Relaxed structures from a DFT study of one Sb atom on free-standing graphene with a divacancy

They can include metastable forms and reference structures, such as a clean host or a free molecule. Learned potentials proposed many of the starting structures, and made any amorphous part.

A slab (C70Sb, net moment 1 μB), relaxed in r2SCAN+rVV10:
71
Lattice="14.7285 0 0 -7.3642 12.7552 0 0 0 14" pbc="T T F"
C 4.31 4.611 6.216
C 1.836 6.04 6.228
C 4.296 6.022 6.179
C 3.065 6.733 6.182
C 5.526 6.716 6.217
C 3.051 8.145 6.218
C 3.085 3.922 6.268
C 5.539 3.894 6.279
C 1.851 4.635 6.275
C 6.769 4.595 6.309
C 6.761 6.01 6.286
C 0.601 6.745 6.302
C 5.51 8.121 6.265
C 0.592 8.161 6.325
C 4.276 8.834 6.262
C 1.823 8.861 6.288
C 4.311 1.786 6.439
C 6.767 1.771 6.429
C 3.104 2.519 6.404
C 5.543 2.484 6.367
C 0.627 3.95 6.415
C 7.995 3.887 6.41
C -0.622 6.044 6.396
C 7.984 6.712 6.383
C 6.735 8.806 6.405
C -0.633 8.868 6.429
C 4.258 10.237 6.396
C 1.819 10.272 6.371
C 0.594 10.984 6.436
C 3.05 10.969 6.434
C 9.213 0.346 6.521
C 6.75 0.356 6.474
C 9.227 1.759 6.542
C 8 2.47 6.454
C -0.611 4.629 6.46
C 9.224 4.591 6.469
C 11.67 4.604 6.549
C -3.069 6.026 6.506
C 9.213 6.008 6.452
C -1.852 6.748 6.464
C 10.431 6.73 6.504
C 7.972 8.127 6.452
C -1.862 8.164 6.486
C -0.638 10.285 6.47
C -1.851 12.41 6.531
C 0.611 12.4 6.473
C 4.288 0.372 6.568
C 1.889 1.84 6.602
C 10.469 2.458 6.621
C 0.647 2.557 6.605
C -1.824 3.902 6.583
C 10.453 3.884 6.558
C -4.309 8.152 6.554
C -3.092 8.871 6.573
C 9.185 8.854 6.583
C 6.715 10.199 6.598
C -3.107 10.297 6.637
C 5.473 10.916 6.592
C -1.865 10.997 6.558
C 3.073 12.384 6.558
C 11.679 0.314 6.741
C 11.693 1.751 6.751
C 12.931 2.482 6.754
C -5.57 10.273 6.758
C -4.332 11.004 6.761
C 5.471 12.275 6.85
C -4.318 12.442 6.752
C 1.89 0.48 6.859
C -0.532 1.878 6.86
C 7.892 10.877 6.858
Sb 14.725 -0.001 7.821
